Relaxed surfaces of AsV3W13Sn (P4mm)

Miller indices refer to the conventional cell with roughly a = 3.2 Å, c = 28.0 Å. A slab's termination, or an adsorbate's site, needn't be the most stable one. Unless it was free, the lattice is the bulk crystal's, which may come from another functional.

A (101) slab (8 As, 8 Sn, 24 V and 104 W atoms), relaxed in r2SCAN with the first 56 atoms held:
144
Lattice="3.1938 0 0 0 55.5056 0 0 0 27.1216" pbc="T T F"
V 1.597 0.736 11.241
V 1.597 28.489 11.241
V 0 15.081 11.295
V 0 42.834 11.295
W 1.597 3.742 11.589
W 0 18.053 11.64
W 1.597 31.495 11.589
W 0 45.806 11.64
W 1.597 6.872 11.952
W 0 21.171 12.001
W 1.597 34.624 11.952
W 0 48.923 12.001
W 1.597 10.005 12.315
W 1.597 37.757 12.315
W 0 24.279 12.361
W 0 52.032 12.361
Sn 1.597 13.21 12.686
As 0 27.019 12.678
Sn 1.597 40.963 12.686
As 0 54.772 12.678
W 0 2.004 12.996
W 1.597 16.293 13.043
W 0 29.757 12.996
W 1.597 44.045 13.043
W 0 5.108 13.355
W 1.597 19.427 13.406
W 0 32.861 13.355
W 1.597 47.18 13.406
W 0 8.216 13.715
W 0 35.969 13.715
W 1.597 22.547 13.768
W 1.597 50.3 13.768
W 0 11.288 14.071
V 1.597 25.551 14.116
W 0 39.041 14.071
V 1.597 53.304 14.116
V 1.597 0.369 14.414
V 1.597 28.122 14.414
V 0 14.714 14.468
V 0 42.466 14.468
W 1.597 3.375 14.762
W 0 17.685 14.812
W 1.597 31.128 14.762
W 0 45.438 14.812
W 1.597 6.504 15.124
W 1.597 34.257 15.124
W 0 20.803 15.173
W 0 48.556 15.173
W 1.597 9.637 15.487
W 0 23.911 15.534
W 1.597 37.39 15.487
W 0 51.664 15.534
Sn 1.597 12.842 15.859
As 0 26.652 15.851
Sn 1.597 40.595 15.859
As 0 54.404 15.851
W 0 9.007 7.527
W 0 36.759 7.527
W 0 11.553 7.628
W 0 39.306 7.628
W 1.597 23.159 7.664
W 1.597 50.912 7.664
V 1.597 26.085 7.8
V 1.597 53.838 7.8
V 0 15.714 8.038
V 0 43.467 8.038
V 1.597 1.253 8.102
V 1.597 29.006 8.102
W 1.597 4.144 8.604
W 1.597 31.896 8.604
W 0 18.436 8.657
W 0 46.188 8.657
W 1.597 7.282 8.809
W 0 21.51 8.847
W 1.597 35.035 8.809
W 0 49.262 8.847
W 1.597 10.348 9.228
Sn 1.597 13.555 9.163
W 0 24.566 9.205
W 1.597 38.1 9.228
Sn 1.597 41.308 9.163
W 0 52.319 9.205
As 0 27.412 9.343
As 0 55.165 9.343
W 0 2.434 9.818
W 0 30.186 9.818
W 1.597 16.68 9.871
W 1.597 44.433 9.871
W 0 5.505 10.158
W 1.597 19.788 10.238
W 0 33.258 10.158
W 1.597 47.541 10.238
W 0 8.572 10.566
W 1.597 22.887 10.641
W 0 36.325 10.566
W 1.597 50.639 10.641
W 0 11.741 10.866
V 1.597 25.935 10.897
W 0 39.494 10.866
V 1.597 53.688 10.897
W 0 1.642 16.122
W 0 29.395 16.122
W 1.597 15.909 16.175
W 1.597 43.662 16.175
W 0 4.749 16.503
W 1.597 19.047 16.55
W 0 32.502 16.503
W 1.597 46.799 16.55
W 0 7.857 16.913
W 0 35.609 16.913
W 1.597 22.163 16.962
W 1.597 49.916 16.962
W 0 10.913 17.352
V 1.597 25.123 17.382
W 0 38.666 17.352
V 1.597 52.876 17.382
V 1.597 0.029 17.659
V 0 14.248 17.715
V 1.597 27.782 17.659
V 0 42.001 17.715
W 1.597 3.007 17.932
W 1.597 30.76 17.932
W 0 17.268 17.968
W 0 45.02 17.968
W 1.597 6.111 18.272
W 0 20.386 18.314
W 1.597 33.863 18.272
W 0 48.139 18.314
W 1.597 9.322 18.5
W 0 23.632 18.534
W 1.597 37.075 18.5
W 0 51.385 18.534
W 0 1.201 19.126
W 1.597 15.421 19.135
W 0 28.954 19.126
W 1.597 43.174 19.135
As 0 26.277 19.17
As 0 54.03 19.17
Sn 1.597 12.399 19.413
Sn 1.597 40.152 19.413
W 0 4.417 19.453
W 1.597 18.697 19.487
W 0 32.17 19.453
W 1.597 46.45 19.487

A (205) slab (8 As, 8 Sn, 24 V and 104 W atoms, net moment 3.5 μB), relaxed in r2SCAN with the first 52 atoms held:
144
Lattice="3.1938 0 0 0 57.4028 0 0 0 26.8012" pbc="T T F"
As 0 25.593 11.205
W 0 2.984 11.307
W 1.597 43.212 11.32
W 1.597 21.002 11.538
W 0 38.106 11.504
V 1.597 55.538 11.565
W 1.597 33.213 11.75
W 0 16.034 11.762
Sn 1.597 11.085 11.991
W 0 28.24 11.972
W 0 51.2 11.972
W 0 5.99 12.178
W 1.597 46.242 12.198
W 1.597 1.042 12.407
V 1.597 23.907 12.379
V 0 41.418 12.464
W 0 19.049 12.635
W 1.597 36.243 12.627
As 0 53.85 12.739
W 0 31.241 12.841
W 1.597 14.066 12.854
W 0 8.961 13.038
V 1.597 26.393 13.099
W 1.597 49.259 13.072
W 1.597 4.068 13.284
W 0 44.292 13.296
W 0 22.055 13.505
Sn 1.597 39.342 13.525
W 0 56.497 13.506
W 1.597 17.097 13.732
W 0 34.247 13.712
W 1.597 29.299 13.941
V 1.597 52.164 13.913
V 0 12.273 13.997
W 1.597 7.097 14.161
W 0 47.306 14.169
As 0 24.705 14.273
W 0 2.096 14.375
W 1.597 42.323 14.388
W 1.597 20.113 14.606
W 0 37.218 14.572
V 1.597 54.65 14.633
W 0 15.146 14.83
W 1.597 32.325 14.817
W 0 27.352 15.04
W 0 50.312 15.039
Sn 1.597 10.197 15.059
W 0 5.101 15.245
W 1.597 45.354 15.266
V 1.597 23.018 15.447
W 1.597 0.153 15.475
V 0 40.53 15.531
Sn 1.597 41.065 7.173
W 0 0.804 7.572
W 0 23.81 7.646
W 1.597 18.818 7.815
W 0 36.098 7.775
V 1.597 53.772 7.778
V 0 14.256 7.87
As 0 26.56 8.049
W 1.597 30.992 8.061
W 1.597 8.769 8.252
W 0 38.821 8.346
W 0 48.987 8.265
W 0 3.868 8.429
W 1.597 43.939 8.428
Sn 1.597 12.001 8.534
W 1.597 21.921 8.485
V 1.597 56.572 8.466
W 0 16.983 8.738
W 1.597 34.161 8.705
W 0 29.124 8.905
W 0 52.027 8.993
W 0 6.897 9.13
V 1.597 24.801 9.242
W 1.597 47.126 9.16
W 1.597 1.975 9.335
V 0 42.312 9.308
W 0 19.954 9.569
W 1.597 37.127 9.591
As 0 54.789 9.556
W 1.597 14.976 9.802
W 0 32.137 9.765
W 0 9.902 9.862
V 1.597 27.293 10.031
W 1.597 50.106 10.018
W 1.597 4.964 10.209
W 0 45.167 10.213
Sn 1.597 40.218 10.369
W 0 22.937 10.465
W 0 57.388 10.458
W 0 35.124 10.648
W 1.597 17.988 10.696
V 1.597 53.039 10.745
V 0 13.122 10.842
W 1.597 30.178 10.905
W 1.597 7.985 11.12
W 0 48.172 11.131
W 0 18.152 15.669
W 1.597 35.348 15.683
W 1.597 13.148 15.891
W 0 30.363 15.878
As 0 52.977 15.887
W 1.597 48.394 16.099
W 0 8.14 16.179
W 1.597 3.185 16.321
V 1.597 25.499 16.27
W 0 43.433 16.323
W 0 21.12 16.55
W 0 55.608 16.622
W 1.597 16.173 16.79
W 0 33.322 16.778
Sn 1.597 38.446 16.85
W 1.597 28.439 16.975
V 1.597 51.28 16.993
W 1.597 6.211 17.19
V 0 11.262 17.177
W 0 46.436 17.222
W 1.597 41.488 17.427
W 0 1.217 17.46
As 0 23.759 17.517
W 1.597 19.142 17.639
W 0 36.166 17.706
W 0 14.206 17.831
W 1.597 31.38 17.86
V 1.597 53.68 17.86
W 0 26.566 18.032
W 0 49.409 18.097
W 0 4.208 18.34
W 1.597 44.48 18.306
W 1.597 56.676 18.335
V 1.597 21.971 18.403
Sn 1.597 9.188 18.532
W 0 17.318 18.545
W 1.597 34.422 18.578
W 1.597 12.279 18.687
W 0 29.514 18.754
V 0 39.948 18.804
W 1.597 47.537 18.963
As 0 51.891 18.964
W 0 6.784 19.093
W 1.597 2.353 19.219
V 1.597 24.889 19.222
W 0 42.643 19.209

A (104) slab (8 As, 8 Sn, 24 V and 104 W atoms), relaxed in r2SCAN with the first 52 atoms held:
144
Lattice="3.1938 0 0 0 60.7692 0 0 0 26.0841" pbc="T T F"
W 1.597 18.919 11.111
W 0 30.201 11.059
W 1.597 49.304 11.111
W 0 60.585 11.059
Sn 1.597 11.898 11.377
Sn 1.597 42.282 11.377
W 1.597 4.766 11.592
W 0 23.854 11.638
W 1.597 35.15 11.592
W 0 54.239 11.638
W 0 16.825 11.9
V 1.597 28.204 11.893
W 0 47.209 11.9
V 1.597 58.588 11.893
W 0 9.639 12.091
W 0 40.024 12.091
W 0 2.651 12.372
W 1.597 21.769 12.431
W 0 33.036 12.372
W 1.597 52.153 12.431
W 1.597 14.713 12.682
W 1.597 45.098 12.682
As 0 26.357 12.798
As 0 56.742 12.798
W 1.597 7.627 12.918
W 1.597 38.012 12.918
W 1.597 0.565 13.166
W 0 19.673 13.22
W 1.597 30.949 13.166
W 0 50.057 13.22
V 0 12.768 13.54
V 0 43.152 13.54
W 0 5.49 13.688
V 1.597 24.513 13.703
W 0 35.875 13.688
V 1.597 54.898 13.703
W 1.597 17.576 14.009
W 0 28.858 13.957
W 1.597 47.961 14.009
W 0 59.243 13.957
Sn 1.597 10.555 14.275
Sn 1.597 40.94 14.275
W 1.597 3.423 14.49
W 0 22.512 14.536
W 1.597 33.807 14.49
W 0 52.896 14.536
W 0 15.482 14.798
V 1.597 26.861 14.791
W 0 45.867 14.798
V 1.597 57.245 14.791
W 0 8.296 14.988
W 0 38.681 14.988
W 1.597 3.168 7.606
W 1.597 33.553 7.606
W 0 22.242 7.661
W 0 52.627 7.661
V 0 15.545 7.838
V 0 45.929 7.838
V 1.597 27.104 7.88
V 1.597 57.489 7.88
W 0 8.274 8.121
Sn 1.597 13.167 8.132
W 0 38.658 8.121
Sn 1.597 43.551 8.132
W 0 1.24 8.213
W 0 31.625 8.213
W 1.597 20.261 8.293
W 1.597 50.645 8.293
W 1.597 6.199 8.736
W 1.597 36.583 8.736
W 0 25.173 8.828
W 0 55.557 8.828
W 0 18.175 9.026
V 1.597 29.625 9.016
W 0 48.559 9.026
V 1.597 60.01 9.016
W 0 10.885 9.099
W 0 41.27 9.099
W 0 4.041 9.47
W 1.597 23.073 9.538
W 0 34.426 9.47
W 1.597 53.457 9.538
W 1.597 16.063 9.808
As 0 27.765 9.794
W 1.597 46.447 9.808
As 0 58.15 9.794
W 1.597 8.991 10.061
W 1.597 39.376 10.061
W 1.597 1.912 10.306
W 1.597 32.297 10.306
W 0 20.995 10.366
W 0 51.379 10.366
V 0 14.094 10.588
V 0 44.479 10.588
V 1.597 25.865 10.7
V 1.597 56.25 10.7
W 0 6.84 10.793
W 0 37.224 10.793
W 0 1.299 15.242
W 0 31.684 15.242
W 1.597 20.445 15.294
W 1.597 50.83 15.294
W 1.597 13.379 15.543
W 1.597 43.764 15.543
As 0 24.997 15.734
As 0 55.382 15.734
W 1.597 6.278 15.798
W 1.597 36.663 15.798
W 0 18.333 16.111
W 1.597 29.585 16.057
W 0 48.717 16.111
W 1.597 59.969 16.057
W 0 4.094 16.576
V 0 11.389 16.555
V 1.597 23.153 16.598
W 0 34.478 16.576
V 0 41.773 16.555
V 1.597 53.538 16.598
W 0 27.526 16.759
W 0 57.91 16.759
W 1.597 16.237 16.871
W 1.597 46.622 16.871
W 1.597 1.995 17.341
W 1.597 32.38 17.341
W 0 21.142 17.419
W 0 51.527 17.419
Sn 1.597 9.17 17.516
Sn 1.597 39.554 17.516
W 0 14.166 17.574
W 0 44.55 17.574
V 1.597 25.441 17.715
V 1.597 55.825 17.715
W 0 6.768 17.896
W 0 37.152 17.896
W 0 0.018 17.953
W 1.597 19.17 17.994
W 0 30.403 17.953
W 1.597 49.555 17.994
W 1.597 12.151 18.208
W 1.597 42.536 18.208
W 1.597 4.912 18.512
W 1.597 35.297 18.512
As 0 23.486 18.63
As 0 53.87 18.63

A (207) slab (8 As, 8 Sn, 24 V and 104 W atoms, net moment 4.8 μB), relaxed in r2SCAN with the first 53 atoms held:
144
Lattice="3.1938 0 0 0 59.497 0 0 0 26.5614" pbc="T T F"
W 1.597 16.838 11.22
W 0 37.965 11.17
W 1.597 59.302 11.206
W 0 4.75 11.488
W 0 21.793 11.506
V 1.597 26.149 11.549
W 1.597 43.062 11.514
Sn 1.597 9.838 11.828
W 0 30.999 11.792
W 0 48.041 11.81
W 0 14.784 12.11
W 1.597 35.996 12.095
V 1.597 52.9 12.056
W 0 57.252 12.098
W 1.597 2.725 12.39
W 1.597 19.748 12.4
As 0 24.349 12.542
V 0 41.161 12.466
W 0 7.617 12.65
W 1.597 28.954 12.686
W 1.597 45.986 12.699
W 1.597 12.714 12.994
W 0 33.899 12.968
W 0 50.941 12.985
V 1.597 55.298 13.029
W 0 0.65 13.272
W 0 17.693 13.29
Sn 1.597 38.986 13.307
V 1.597 22.551 13.536
W 1.597 5.647 13.575
W 0 26.903 13.578
W 0 43.933 13.59
V 0 10.812 13.946
W 1.597 31.873 13.87
W 1.597 48.897 13.88
As 0 53.498 14.022
W 0 36.765 14.13
W 1.597 15.638 14.179
W 1.597 58.102 14.166
W 0 3.55 14.448
W 0 20.593 14.465
V 1.597 24.949 14.509
W 1.597 41.862 14.474
Sn 1.597 8.638 14.787
W 0 29.799 14.752
W 0 46.841 14.769
V 1.597 51.7 15.016
W 0 13.584 15.07
W 1.597 34.796 15.055
W 0 56.052 15.058
W 1.597 1.524 15.35
W 1.597 18.548 15.36
V 0 39.96 15.426
Sn 1.597 41.404 7.294
W 0 19.998 7.611
V 1.597 24.829 7.6
W 1.597 7.932 7.85
W 0 29.261 7.872
W 0 46.217 7.917
As 0 56.093 8.037
V 0 13.448 8.069
W 1.597 34.172 8.173
W 1.597 51.192 8.2
W 1.597 18.049 8.33
W 0 39.1 8.262
W 1.597 0.941 8.459
Sn 1.597 11.112 8.478
W 0 5.962 8.632
W 0 22.962 8.631
V 1.597 27.506 8.588
W 1.597 44.285 8.571
W 0 32.242 8.859
W 0 49.254 8.883
V 1.597 54.181 8.974
W 1.597 37.242 9.136
W 0 58.484 9.136
W 0 16.009 9.176
W 1.597 3.931 9.468
W 1.597 20.908 9.451
As 0 25.619 9.479
V 0 42.394 9.468
W 0 8.857 9.56
W 1.597 30.194 9.75
W 1.597 47.178 9.753
W 0 35.117 10.004
W 0 52.145 10.003
W 1.597 13.931 10.053
V 1.597 56.512 10.059
W 0 1.856 10.305
Sn 1.597 40.227 10.301
W 0 18.876 10.372
V 1.597 23.748 10.469
W 1.597 6.844 10.638
W 0 28.119 10.632
W 0 45.117 10.667
V 0 11.971 10.891
W 1.597 33.084 10.941
W 1.597 50.083 10.951
As 0 54.701 10.993
As 0 23.139 15.57
W 1.597 27.749 15.615
W 1.597 44.792 15.624
W 0 6.469 15.688
W 1.597 11.488 15.919
W 0 32.691 15.906
W 0 49.73 15.93
V 1.597 54.099 16.09
W 0 58.982 16.198
W 0 16.477 16.259
W 1.597 4.442 16.48
V 1.597 21.331 16.507
Sn 1.597 37.711 16.459
W 0 42.76 16.531
W 0 25.686 16.557
W 1.597 30.63 16.797
W 1.597 47.665 16.82
V 0 9.484 17.027
W 1.597 14.403 17.109
W 0 35.403 17.126
As 0 52.232 17.087
W 1.597 56.935 17.106
W 1.597 40.713 17.313
W 0 19.354 17.429
W 0 2.365 17.466
V 1.597 23.646 17.591
W 0 28.559 17.694
W 0 45.613 17.701
W 0 12.341 17.884
W 0 54.888 17.937
W 1.597 33.484 17.964
V 1.597 50.35 17.978
Sn 1.597 7.263 18.141
W 1.597 17.403 18.101
W 1.597 0.277 18.255
W 0 4.79 18.439
W 1.597 26.629 18.371
V 0 38.958 18.427
W 1.597 43.685 18.395
As 0 21.743 18.529
W 1.597 10.325 18.625
W 0 31.498 18.644
W 0 48.594 18.696
V 1.597 53.024 18.963
W 0 57.826 18.952

A (209) slab (8 As, 8 Sn, 24 V and 104 W atoms, net moment 8.6 μB), relaxed in r2SCAN with the first 63 atoms held:
144
Lattice="3.1938 0 0 0 62.1796 0 0 0 27.3902" pbc="T T F"
W 1.597 29.017 11.442
W 1.597 1.459 11.482
W 1.597 36.084 11.524
V 1.597 56.685 11.459
Sn 1.597 8.593 11.6
W 1.597 43.173 11.618
W 1.597 15.619 11.661
V 1.597 22.562 11.679
W 1.597 50.232 11.697
W 0 26.891 12.134
W 0 6.304 12.207
W 0 33.913 12.193
W 0 61.49 12.163
As 0 54.799 12.276
W 0 13.49 12.352
W 0 20.524 12.417
V 0 41.189 12.385
W 0 48.101 12.387
W 1.597 4.255 12.94
V 1.597 24.857 12.875
W 1.597 31.81 12.898
W 1.597 59.368 12.858
W 1.597 11.345 13.034
Sn 1.597 38.945 13.016
W 1.597 18.404 13.113
W 1.597 45.971 13.077
V 1.597 52.914 13.095
W 0 2.085 13.609
W 0 29.662 13.579
W 0 36.655 13.623
W 0 57.243 13.55
As 0 22.971 13.692
V 0 9.361 13.801
W 0 16.273 13.803
W 0 43.842 13.768
W 0 50.876 13.833
W 1.597 27.54 14.274
V 1.597 55.209 14.291
W 1.597 62.162 14.314
Sn 1.597 7.117 14.432
W 1.597 34.607 14.356
W 1.597 14.143 14.493
V 1.597 21.086 14.511
W 1.597 41.696 14.45
W 1.597 48.756 14.529
W 0 4.827 15.039
W 0 25.415 14.966
W 0 32.436 15.025
W 0 60.013 14.995
As 0 53.322 15.108
W 0 12.014 15.184
W 0 19.048 15.249
V 0 39.713 15.217
W 0 46.625 15.219
V 1.597 23.381 15.707
W 1.597 30.334 15.73
W 1.597 57.892 15.69
W 1.597 2.779 15.772
Sn 1.597 37.468 15.848
W 1.597 9.868 15.866
W 1.597 16.928 15.945
W 1.597 44.494 15.909
V 1.597 51.438 15.927
V 1.597 55.657 7.438
W 1.597 14.203 7.616
W 1.597 21.154 7.677
V 0 12.371 8.134
W 0 60.143 8.093
W 0 5.119 8.205
W 0 19.177 8.218
W 0 53.693 8.342
Sn 1.597 10.008 8.4
V 1.597 58.327 8.626
W 1.597 2.987 8.759
V 1.597 23.941 8.817
W 1.597 17.092 8.871
W 1.597 51.619 8.924
W 1.597 44.592 9.014
W 0 0.843 9.346
W 0 7.692 9.274
As 0 56.359 9.349
W 0 14.947 9.54
W 0 28.29 9.485
V 0 42.754 9.533
W 0 21.93 9.575
W 0 35.459 9.591
W 0 49.576 9.651
Sn 1.597 40.384 9.848
V 1.597 26.473 10.015
W 1.597 60.889 10.043
W 1.597 5.742 10.148
W 1.597 12.786 10.23
W 1.597 33.312 10.161
V 1.597 54.377 10.175
W 1.597 19.828 10.328
W 1.597 47.451 10.284
W 0 38.041 10.686
W 0 58.731 10.732
W 0 3.563 10.807
As 0 24.495 10.752
W 0 31.171 10.761
V 0 10.799 10.919
W 0 45.33 10.949
W 0 17.723 10.975
W 0 52.332 10.998
W 0 0.569 16.445
W 0 28.191 16.408
W 0 55.747 16.414
W 0 35.188 16.488
W 0 42.386 16.548
W 0 14.783 16.599
As 0 21.495 16.595
V 0 7.863 16.723
W 0 49.401 16.673
W 1.597 26.07 17.061
W 1.597 60.621 17.104
W 1.597 33.143 17.172
V 1.597 53.599 17.205
W 1.597 12.647 17.254
W 1.597 40.233 17.283
W 1.597 47.291 17.262
V 1.597 19.542 17.383
Sn 1.597 5.608 17.57
W 0 10.657 17.789
W 0 23.937 17.82
W 0 58.499 17.764
W 0 3.182 17.881
W 0 17.715 17.941
W 0 30.928 17.857
W 0 45.142 17.963
As 0 51.654 17.974
V 0 38.224 18.141
W 1.597 56.499 18.303
W 1.597 1.296 18.418
W 1.597 28.795 18.516
W 1.597 43.032 18.64
V 1.597 21.841 18.661
Sn 1.597 35.974 19.003
W 0 26.685 19.155
W 0 41.049 19.18
W 0 33.542 19.29
As 0 19.895 19.417
W 1.597 24.683 19.704
W 1.597 31.659 19.826

A (207) slab (8 As, 8 Sn, 24 V and 104 W atoms, net moment 8.4 μB), relaxed in r2SCAN with the first 54 atoms held:
144
Lattice="3.1938 0 0 0 59.497 0 0 0 26.3358" pbc="T T F"
V 0 14.412 11.004
As 0 57.098 11.08
W 1.597 2.205 11.224
W 1.597 19.238 11.237
W 0 40.365 11.188
W 0 7.15 11.506
W 0 24.193 11.523
W 1.597 45.462 11.531
V 1.597 28.55 11.566
Sn 1.597 12.238 11.845
W 0 33.399 11.81
W 0 50.442 11.827
W 0 0.155 12.116
W 0 17.185 12.128
W 1.597 38.396 12.113
V 1.597 55.3 12.074
W 1.597 5.125 12.407
W 1.597 22.149 12.417
V 0 43.561 12.484
As 0 26.75 12.56
W 0 10.017 12.668
W 1.597 31.354 12.703
W 1.597 48.386 12.717
W 1.597 15.114 13.011
W 0 36.299 12.985
W 0 53.341 13.003
V 1.597 57.698 13.046
W 0 3.051 13.29
W 0 20.093 13.307
Sn 1.597 41.386 13.325
W 1.597 8.048 13.593
V 1.597 24.951 13.554
W 0 29.304 13.595
W 0 46.333 13.608
W 1.597 34.273 13.887
W 1.597 51.297 13.897
V 0 13.212 13.963
As 0 55.898 14.04
W 0 39.165 14.148
W 1.597 1.005 14.183
W 1.597 18.038 14.197
W 0 5.95 14.465
W 0 22.993 14.483
V 1.597 27.349 14.526
W 1.597 44.262 14.491
Sn 1.597 11.038 14.805
W 0 32.199 14.769
W 0 49.242 14.787
V 1.597 54.1 15.034
W 0 15.984 15.088
W 1.597 37.196 15.072
W 0 58.452 15.075
W 1.597 3.925 15.367
W 1.597 20.948 15.377
Sn 1.597 43.805 7.314
W 0 5.33 7.609
W 0 22.398 7.63
V 1.597 27.231 7.617
W 1.597 10.299 7.879
W 0 31.661 7.889
W 0 48.615 7.934
V 0 15.834 8.108
As 0 58.476 8.079
W 1.597 36.572 8.191
W 1.597 53.6 8.222
W 1.597 20.45 8.348
W 0 41.498 8.279
W 1.597 3.421 8.359
W 0 8.36 8.574
Sn 1.597 13.512 8.567
W 0 25.362 8.65
V 1.597 29.906 8.605
W 1.597 46.687 8.587
W 0 34.642 8.877
W 0 51.663 8.902
V 1.597 56.599 9.019
W 0 1.339 9.15
W 0 18.406 9.193
W 1.597 39.642 9.153
W 1.597 6.309 9.45
W 1.597 23.308 9.47
As 0 28.019 9.497
V 0 44.794 9.489
W 0 11.266 9.601
W 1.597 32.593 9.767
W 1.597 49.58 9.768
W 0 37.517 10.022
W 0 54.552 10.029
W 1.597 16.338 10.084
V 1.597 58.907 10.088
Sn 1.597 42.627 10.319
W 0 4.228 10.379
W 0 21.275 10.39
V 1.597 26.149 10.487
W 1.597 9.237 10.655
W 0 30.519 10.65
W 0 47.518 10.686
W 1.597 35.483 10.958
W 1.597 52.483 10.97
V 0 42.318 15.513
As 0 25.538 15.588
W 1.597 30.148 15.633
W 1.597 47.19 15.641
W 0 8.864 15.707
W 1.597 13.892 15.936
W 0 35.088 15.924
W 0 52.131 15.951
V 1.597 56.51 16.081
W 0 1.866 16.249
W 0 18.877 16.275
W 1.597 6.844 16.513
V 1.597 23.73 16.525
Sn 1.597 40.092 16.502
W 0 45.151 16.544
W 0 28.085 16.574
W 1.597 33.026 16.814
W 1.597 50.064 16.838
V 0 11.889 17.04
W 1.597 16.806 17.128
As 0 54.632 17.099
W 1.597 59.374 17.128
W 0 37.792 17.151
W 0 21.753 17.446
W 1.597 43.104 17.357
W 0 4.736 17.466
V 1.597 26.045 17.609
W 0 30.956 17.712
W 0 48.006 17.718
W 0 57.354 17.849
W 0 14.743 17.904
W 1.597 35.874 17.986
V 1.597 52.747 18.005
W 1.597 2.777 18.139
Sn 1.597 9.674 18.147
W 1.597 19.799 18.118
W 1.597 29.026 18.389
W 1.597 46.076 18.407
W 0 7.224 18.468
As 0 24.142 18.547
V 0 41.347 18.484
W 1.597 12.729 18.641
W 0 33.89 18.664
W 0 50.992 18.714
V 1.597 55.463 18.95

A (203) slab (8 As, 8 Sn, 24 V and 104 W atoms, net moment 3.6 μB), relaxed in r2SCAN with the first 51 atoms held:
144
Lattice="3.1938 0 0 0 55.9631 0 0 0 27.2443" pbc="T T F"
W 0 11.925 11.5
W 0 30.425 11.473
W 0 49.617 11.566
W 1.597 3.985 11.741
W 1.597 23.183 11.835
Sn 1.597 41.63 11.799
W 0 33.503 12.008
V 0 15.322 12.09
W 0 52.7 12.102
W 1.597 7.089 12.28
W 1.597 44.688 12.33
V 1.597 26.162 12.353
W 0 36.586 12.543
W 0 18.27 12.602
As 0 55.418 12.574
W 1.597 10.196 12.82
V 1.597 28.712 12.796
W 1.597 47.796 12.871
W 0 2.17 13.046
W 0 21.362 13.14
W 0 39.633 13.073
W 1.597 31.693 13.314
Sn 1.597 13.375 13.372
W 1.597 50.891 13.408
W 0 5.248 13.581
W 0 24.445 13.675
V 0 43.031 13.663
W 1.597 16.433 13.904
W 1.597 34.797 13.853
V 1.597 53.871 13.926
W 0 8.331 14.117
As 0 27.163 14.148
W 0 45.978 14.175
V 1.597 0.457 14.369
W 1.597 19.541 14.444
W 1.597 37.904 14.393
W 0 11.378 14.646
W 0 29.878 14.619
W 0 49.07 14.713
W 1.597 3.438 14.887
Sn 1.597 41.083 14.946
W 1.597 22.636 14.982
V 0 14.776 15.237
W 0 32.956 15.154
W 0 52.153 15.249
W 1.597 6.542 15.427
V 1.597 25.616 15.5
W 1.597 44.141 15.477
W 0 17.723 15.749
W 0 36.039 15.69
As 0 54.871 15.721
V 0 44.385 7.368
W 0 25.536 7.642
As 0 28.291 7.706
V 1.597 54.855 7.654
W 1.597 17.555 7.829
W 1.597 35.837 7.8
V 1.597 1.615 8.04
W 0 9.445 7.973
W 0 46.973 8.081
W 0 11.986 8.228
Sn 1.597 42.153 8.243
W 1.597 38.96 8.29
W 1.597 20.687 8.373
W 0 30.888 8.49
W 0 50.243 8.617
W 1.597 23.756 8.691
W 1.597 4.547 8.785
V 0 16.006 8.825
W 0 34.071 8.895
W 0 53.214 9.027
V 1.597 26.689 9.126
W 1.597 7.646 9.156
W 1.597 45.22 9.24
As 0 0.044 9.308
W 0 37.139 9.41
W 0 18.87 9.487
V 1.597 29.332 9.553
W 1.597 10.682 9.746
W 1.597 48.343 9.689
W 0 40.217 9.79
W 0 2.766 9.864
Sn 1.597 13.867 9.925
W 0 21.923 10.002
W 1.597 32.253 10.151
W 1.597 51.411 10.27
W 0 5.811 10.418
V 0 43.497 10.437
W 0 24.987 10.553
W 1.597 35.339 10.737
V 1.597 54.39 10.678
W 1.597 16.989 10.77
W 0 8.841 10.986
As 0 27.727 10.958
W 0 46.505 11.077
V 1.597 0.998 11.15
W 1.597 38.453 11.269
W 1.597 20.095 11.355
W 1.597 9.625 15.921
V 1.597 28.143 16
W 1.597 47.248 15.952
W 0 1.626 16.146
W 0 20.812 16.259
W 0 39.159 16.282
W 1.597 31.179 16.411
W 1.597 50.365 16.523
Sn 1.597 12.849 16.632
W 0 4.699 16.703
W 0 23.857 16.813
W 1.597 34.265 17.004
V 0 42.414 16.954
W 1.597 15.87 17.097
V 1.597 53.312 17.095
W 0 7.757 17.282
W 0 45.425 17.315
As 0 26.576 17.467
W 1.597 37.357 17.472
W 1.597 18.976 17.595
V 1.597 55.879 17.578
W 0 10.753 17.835
W 0 29.42 17.757
W 0 48.525 17.837
W 1.597 2.868 18.032
W 1.597 22.018 18.101
W 0 32.456 18.265
W 1.597 43.525 18.406
W 0 51.626 18.395
W 1.597 5.939 18.547
Sn 1.597 40.465 18.513
V 0 14.177 18.584
V 1.597 24.905 18.576
W 0 17.167 18.681
W 0 35.599 18.777
W 1.597 9.129 18.93
W 1.597 46.727 18.923
As 0 54.284 18.971
W 0 1 19.124
V 1.597 27.822 19.082
W 0 20.312 19.212
W 0 38.092 19.326
W 1.597 30.755 19.36
W 1.597 49.877 19.424
W 0 4.181 19.633
Sn 1.597 12.047 19.948
